Relaxed structures: R-3m Bi2Te3(0001) on Fm-3m CeO2(111)

3 cells of Bi2Te3(0001) on 4 of CeO2(111), with [1-100] along [10-1]; the film is strained by +0.8% and +0.8% in the plane and −0.9% along its normal. The learned potential PET-MAD placed the film on the substrate, for up to three pairs of terminations. DFT then relaxed up to 6 Å on each side of the interface, with the rest of the substrate held and the rest of the film rigid, and the same atoms of each slab alone.

The interface (18 Bi, 24 Ce, 48 O and 27 Te atoms), relaxed in r2SCAN+rVV10:
117
Lattice="7.6681 0 0 -3.8341 6.6408 0 0 0 61.44" pbc="T T F"
O 0.004 0.002 6.624
O 3.838 0.002 6.624
O -1.913 3.322 6.624
O 1.921 3.322 6.624
Ce 1.919 1.106 7.379
Ce 5.753 1.106 7.379
Ce 0.002 4.427 7.379
Ce 3.836 4.427 7.379
O 0.002 2.215 8.177
O 3.836 2.215 8.177
O -1.915 5.535 8.177
O 1.919 5.535 8.177
O 1.918 1.107 9.698
O 5.752 1.107 9.698
O 0.001 4.428 9.698
O 3.835 4.428 9.698
Ce -0.002 2.216 10.494
Ce 3.832 2.216 10.494
Ce -1.919 5.536 10.494
Ce 1.915 5.536 10.494
O 0 0 11.268
O 3.834 0 11.268
O -1.917 3.32 11.268
O 1.917 3.32 11.268
O 0 2.214 12.831
O 3.834 2.214 12.831
O -1.917 5.534 12.831
O 1.917 5.534 12.831
Ce 0 0 13.614
Ce 3.834 0 13.614
Ce -1.917 3.32 13.614
Ce 1.917 3.32 13.614
O 1.917 1.107 14.396
O 5.751 1.107 14.396
O 0 4.427 14.396
O 3.834 4.427 14.396
O 0 0 15.961
O 3.834 0 15.961
O -1.917 3.32 15.961
O 1.917 3.32 15.961
Ce 1.917 1.107 16.744
Ce 5.751 1.107 16.744
Ce 0 4.427 16.744
Ce 3.834 4.427 16.744
O 0 2.214 17.527
O 3.834 2.214 17.527
O -1.917 5.534 17.527
O 1.917 5.534 17.527
O 1.918 1.106 19.092
O 5.752 1.107 19.09
O -0.001 4.425 19.091
O 3.831 4.429 19.091
Ce -0.005 2.216 19.872
Ce 3.833 2.21 19.875
Ce -1.917 5.534 19.878
Ce 1.919 5.534 19.871
O 0.003 0.006 20.669
O 1.914 3.318 20.669
O 5.739 3.322 20.666
O 0.007 6.632 20.667
O -0.02 2.229 22.184
O 3.824 2.193 22.189
O -1.912 5.538 22.193
O 1.935 5.531 22.188
Ce -0.003 0.008 22.975
Ce 1.911 3.318 22.967
Ce 5.742 3.317 22.984
Ce 0.01 6.632 22.983
O 1.853 1.124 23.718
O 5.744 1.093 23.736
O 3.867 4.382 23.72
O 0.03 4.46 23.732
Te 3.031 0.848 26.586
Te -0.902 3.045 26.575
Te 2.94 5.35 26.575
Bi 5.519 0.862 28.287
Bi 1.69 3.09 28.272
Bi -2.146 5.288 28.253
Te 0.448 0.876 30.3
Te 4.219 3.108 30.297
Te 0.401 5.261 30.29
Bi 2.967 0.868 32.323
Bi -0.867 3.081 32.323
Bi 2.967 5.295 32.323
Te 5.523 0.868 34.024
Te 1.689 3.082 34.024
Te -2.145 5.295 34.024
Te 0.412 0.868 37.012
Te 4.246 3.082 37.012
Te 0.412 5.295 37.012
Bi 2.97 0.867 38.712
Bi -0.864 3.081 38.712
Bi 2.97 5.294 38.712
Te 5.524 0.867 40.734
Te 1.69 3.081 40.734
Te -2.144 5.294 40.734
Bi 0.411 0.868 42.757
Bi 4.245 3.081 42.757
Bi 0.411 5.295 42.757
Te 2.967 0.868 44.459
Te -0.867 3.082 44.459
Te 2.967 5.295 44.459
Te 5.524 0.868 47.447
Te 1.69 3.082 47.447
Te -2.144 5.295 47.447
Bi 0.414 0.867 49.147
Bi 4.248 3.081 49.147
Bi 0.414 5.294 49.147
Te 2.971 0.871 51.168
Te -0.864 3.084 51.168
Te 2.971 5.298 51.168
Bi 5.527 0.87 53.22
Bi 1.693 3.084 53.22
Bi -2.141 5.297 53.22
Te 0.416 0.871 54.91
Te 4.25 3.085 54.91
Te 0.416 5.298 54.91

The strained slab of R-3m Bi2Te3(0001) alone (18 Bi and 27 Te atoms), relaxed in r2SCAN+rVV10:
45
Lattice="7.6681 0 0 -3.8341 6.6408 0 0 0 43.2" pbc="T T F"
Te 2.959 0.862 7.439
Te -0.873 3.076 7.439
Te 2.96 5.29 7.439
Bi 5.516 0.863 9.125
Bi 1.683 3.076 9.126
Bi -2.152 5.289 9.126
Te 0.404 0.862 11.155
Te 4.238 3.075 11.156
Te 0.404 5.289 11.156
Bi 2.959 0.861 13.185
Bi -0.875 3.075 13.185
Bi 2.959 5.289 13.185
Te 5.515 0.862 14.887
Te 1.681 3.075 14.887
Te -2.153 5.289 14.887
Te 0.404 0.862 17.875
Te 4.238 3.075 17.875
Te 0.404 5.289 17.875
Bi 2.962 0.861 19.575
Bi -0.872 3.074 19.575
Bi 2.962 5.288 19.575
Te 5.516 0.861 21.597
Te 1.682 3.074 21.597
Te -2.152 5.288 21.597
Bi 0.403 0.861 23.62
Bi 4.237 3.075 23.62
Bi 0.403 5.289 23.62
Te 2.959 0.862 25.322
Te -0.875 3.075 25.322
Te 2.959 5.289 25.322
Te 5.516 0.862 28.309
Te 1.682 3.075 28.309
Te -2.152 5.289 28.309
Bi 0.406 0.861 30.01
Bi 4.24 3.074 30.01
Bi 0.406 5.288 30.01
Te 2.962 0.864 32.031
Te -0.872 3.078 32.031
Te 2.962 5.291 32.031
Bi 5.519 0.864 34.083
Bi 1.685 3.077 34.083
Bi -2.149 5.291 34.083
Te 0.407 0.865 35.773
Te 4.241 3.078 35.773
Te 0.407 5.292 35.773
